Relaxed crystal structures

Na3ErV2O8 (P21/c), relaxed in r2SCAN:
{"group": "P2_1/c", "cell": {"a": 5.457, "b": 9.702, "c": 8.762, "beta": 125.53}, "sites": [["Na", "2a", 0, 0, 0], ["Na", "4e", 0.2989, 0.1413, 0.792], ["Er", "2d", 0.5, 0, 0.5], ["V", "4e", 0.2074, 0.6824, 0.2229], ["O", "4e", 0.1361, 0.1302, 0.4708], ["O", "4e", 0.1951, 0.6419, 0.7577], ["O", "4e", 0.2667, 0.5987, 0.4069], ["O", "4e", 0.4924, 0.6381, 0.2]]}
